Relaxed surfaces of Cu7Ge (P21/m)

Miller indices refer to the conventional cell with roughly a = 10.3 Å, b = 4.2 Å, c = 4.5 Å, beta = 90.2°. A slab's termination, or an adsorbate's site, needn't be the most stable one. Unless it was free, the lattice is the bulk crystal's, which may come from another functional.

A (100) slab (28 Cu and 4 Ge atoms), relaxed in r2SCAN:
32
Lattice="4.1705 0 0 0 8.8985 0 0 0 24.4205" pbc="T T F"
Cu 1.043 2.776 7.348
Cu 3.128 1.433 7.362
Ge 3.128 3.762 8.162
Ge 3.128 8.088 8.422
Cu 1.043 0.583 8.453
Cu 1.043 5.027 8.533
Cu 3.128 5.881 9.581
Cu 1.043 7.299 9.648
Cu 3.128 1.449 9.787
Cu 1.043 2.847 9.797
Cu 3.128 3.686 10.901
Cu 1.043 0.632 10.984
Cu 1.043 5.127 11.005
Cu 3.128 8.092 10.954
Cu 3.128 1.441 12.226
Cu 3.128 5.881 12.169
Cu 1.043 7.325 12.194
Cu 1.043 2.885 12.252
Cu 3.128 3.638 13.416
Cu 3.128 8.134 13.437
Cu 1.043 0.673 13.466
Cu 1.043 5.079 13.519
Cu 3.128 5.919 14.623
Cu 1.043 7.317 14.633
Cu 3.128 1.467 14.772
Cu 1.043 2.884 14.839
Cu 3.128 3.738 15.888
Ge 1.043 0.677 15.998
Cu 3.128 8.182 15.968
Ge 1.043 5.003 16.258
Cu 3.128 5.99 17.072
Cu 1.043 7.332 17.059

A (100) slab (14 Cu and 2 Ge atoms), relaxed in r2SCAN with the first 8 atoms held:
16
Lattice="4.1705 0 0 0 4.4493 0 0 0 23.096" pbc="T T F"
Cu 3.128 1.428 9.705
Cu 1.043 2.902 9.67
Cu 1.043 0.691 10.96
Cu 3.128 3.646 10.969
Cu 3.128 1.417 12.225
Cu 1.043 2.899 12.195
Cu 1.043 0.67 13.451
Cu 3.128 3.625 13.461
Cu 3.128 1.5 7.239
Cu 1.043 2.835 7.22
Ge 3.128 3.713 8.227
Cu 1.043 0.657 8.358
Cu 3.128 1.455 14.786
Cu 1.043 2.842 14.791
Ge 1.043 0.597 15.94
Cu 3.128 3.724 15.899

A (001) slab (42 Cu and 6 Ge atoms), relaxed in r2SCAN:
48
Lattice="4.1705 0 0 0 10.2477 0 0 0 26.0649" pbc="T T F"
Ge 1.043 1.335 7.131
Cu 1.043 9.006 7.176
Cu 1.043 3.892 7.285
Cu 1.043 6.436 7.266
Cu 3.128 0.054 7.792
Cu 3.128 5.17 7.845
Cu 3.128 7.719 7.791
Cu 3.128 2.6 7.85
Cu 1.043 0.062 9.339
Cu 1.043 7.736 9.332
Cu 1.043 2.613 9.39
Cu 1.043 5.177 9.366
Cu 3.128 1.345 10.054
Cu 3.128 3.926 10.059
Cu 3.128 6.429 10.073
Ge 3.128 8.957 10.054
Ge 1.043 1.408 11.599
Cu 1.043 3.96 11.554
Cu 1.043 6.45 11.558
Cu 1.043 9.006 11.553
Cu 3.128 0.073 12.293
Cu 3.128 2.676 12.298
Cu 3.128 5.194 12.295
Cu 3.128 7.711 12.291
Cu 1.043 0.101 13.772
Cu 1.043 2.71 13.774
Cu 1.043 5.227 13.77
Cu 1.043 7.745 13.767
Cu 3.128 1.415 14.512
Cu 3.128 3.971 14.507
Cu 3.128 6.462 14.511
Ge 3.128 9.013 14.466
Ge 1.043 1.464 16.011
Cu 1.043 3.992 15.992
Cu 1.043 6.495 16.005
Cu 1.043 9.076 16.011
Cu 3.128 0.111 16.726
Cu 3.128 2.685 16.733
Cu 3.128 5.244 16.699
Cu 3.128 7.809 16.675
Cu 1.043 5.251 18.22
Cu 1.043 7.821 18.215
Cu 1.043 0.12 18.273
Cu 1.043 2.702 18.273
Cu 3.128 3.985 18.799
Cu 3.128 6.529 18.78
Cu 3.128 1.415 18.889
Ge 3.128 9.086 18.934

A (010) slab (42 Cu and 6 Ge atoms), relaxed in r2SCAN:
48
Lattice="4.4493 0 0 -0.1331 10.2468 0 0 0 24.5662" pbc="T T F"
Ge 0.613 8.938 6.912
Cu 2.806 10.227 7.039
Cu 0.703 1.283 7.063
Cu 2.901 2.576 7.1
Cu 0.671 3.856 7.108
Cu 2.878 5.116 7.129
Cu 0.64 6.395 7.12
Cu 2.85 7.668 7.093
Ge 3.674 1.305 9.141
Cu 1.402 5.143 9.149
Cu 3.637 8.944 9.143
Cu 1.38 10.225 9.132
Cu 1.426 2.592 9.16
Cu 3.643 3.875 9.168
Cu 3.609 6.395 9.16
Cu 1.395 7.694 9.162
Cu 0.701 1.3 11.227
Cu 2.905 2.583 11.237
Cu 0.693 3.871 11.237
Cu 2.897 5.113 11.234
Cu 0.665 6.358 11.236
Cu 2.881 7.638 11.245
Cu 2.788 10.227 11.227
Ge 0.629 8.913 11.265
Cu 1.528 0.019 13.339
Ge 3.687 1.334 13.301
Cu 1.435 2.609 13.321
Cu 3.651 3.889 13.33
Cu 1.42 5.134 13.332
Cu 3.624 6.376 13.329
Cu 1.411 7.664 13.33
Cu 3.615 8.947 13.339
Cu 2.936 0.022 15.435
Cu 0.679 1.303 15.423
Cu 2.921 2.553 15.404
Cu 0.707 3.852 15.406
Cu 2.914 5.104 15.417
Cu 0.673 6.372 15.398
Cu 2.89 7.655 15.406
Ge 0.642 8.942 15.426
Cu 3.677 3.852 17.446
Cu 1.438 5.131 17.437
Cu 1.51 0.02 17.527
Cu 1.466 2.579 17.473
Cu 3.645 6.391 17.458
Cu 1.415 7.67 17.466
Cu 3.614 8.964 17.504
Ge 3.703 1.309 17.654

A (20-1) slab (56 Cu and 8 Ge atoms), relaxed in r2SCAN:
64
Lattice="4.1705 0 0 0 13.4844 0 0 0 28.7153" pbc="T T F"
Cu 3.128 6.692 7.346
Cu 1.043 8.007 7.568
Cu 3.128 4.335 8.098
Cu 1.043 5.668 8.236
Ge 1.043 3.247 8.803
Cu 3.128 8.65 8.776
Cu 3.128 1.926 8.871
Cu 1.043 9.961 9.085
Ge 3.128 12.984 9.489
Cu 3.128 6.245 9.71
Cu 1.043 0.945 9.801
Cu 1.043 7.655 9.948
Cu 3.128 10.624 10.274
Cu 3.128 3.836 10.544
Cu 1.043 12.033 10.558
Cu 1.043 5.245 10.732
Cu 3.128 1.43 11.336
Cu 3.128 8.183 11.268
Cu 1.043 9.662 11.536
Cu 1.043 2.897 11.551
Cu 3.128 5.765 12.149
Cu 3.128 12.483 12.086
Ge 1.043 0.481 12.39
Cu 1.043 7.18 12.382
Ge 3.128 10.097 12.88
Cu 3.128 3.381 12.998
Cu 1.043 4.803 13.243
Cu 1.043 11.585 13.226
Cu 3.128 7.692 13.768
Cu 3.128 0.955 13.85
Cu 1.043 2.41 14.083
Cu 1.043 9.141 14.051
Cu 3.128 5.29 14.632
Cu 3.128 12.043 14.664
Cu 1.043 0.009 14.948
Cu 1.043 6.745 14.865
Cu 3.128 2.897 15.472
Cu 3.128 9.6 15.489
Cu 1.043 4.319 15.717
Ge 1.043 11.088 15.836
Cu 3.128 0.52 16.333
Ge 3.128 7.219 16.325
Cu 1.043 1.935 16.567
Cu 1.043 8.701 16.629
Cu 3.128 4.804 17.165
Cu 3.128 11.522 17.179
Cu 1.043 6.27 17.379
Cu 1.043 13.001 17.448
Cu 3.128 2.455 17.984
Cu 1.043 3.864 18.171
Cu 3.128 9.151 18.157
Cu 1.043 10.56 18.441
Cu 3.128 0.045 18.767
Cu 3.128 6.755 18.914
Cu 1.043 1.455 19.005
Ge 1.043 8.2 19.226
Cu 3.128 11.223 19.631
Cu 1.043 5.775 19.845
Ge 3.128 4.453 19.912
Cu 1.043 12.534 19.939
Cu 3.128 2.032 20.479
Cu 1.043 3.365 20.617
Cu 3.128 13.177 21.147
Cu 1.043 1.008 21.37
